Relaxed surfaces of BaY2S4 (P-4m2)

Miller indices refer to the conventional cell with roughly a = 3.9 Å, c = 10.7 Å. A slab's termination, or an adsorbate's site, needn't be the most stable one. Unless it was free, the lattice is the bulk crystal's, which may come from another functional.

A (001) slab (1 Ba, 4 S and 2 Y atoms), relaxed in r2SCAN+rVV10:
7
Lattice="3.8116 0 0 0 3.8116 0 0 0 25.0998" pbc="T T F"
S 0 1.906 7.803
Y 1.906 0 8.662
S 1.906 1.906 10.722
Ba 0 0 12.55
S 1.906 1.906 14.377
Y 0 1.906 16.438
S 1.906 0 17.296
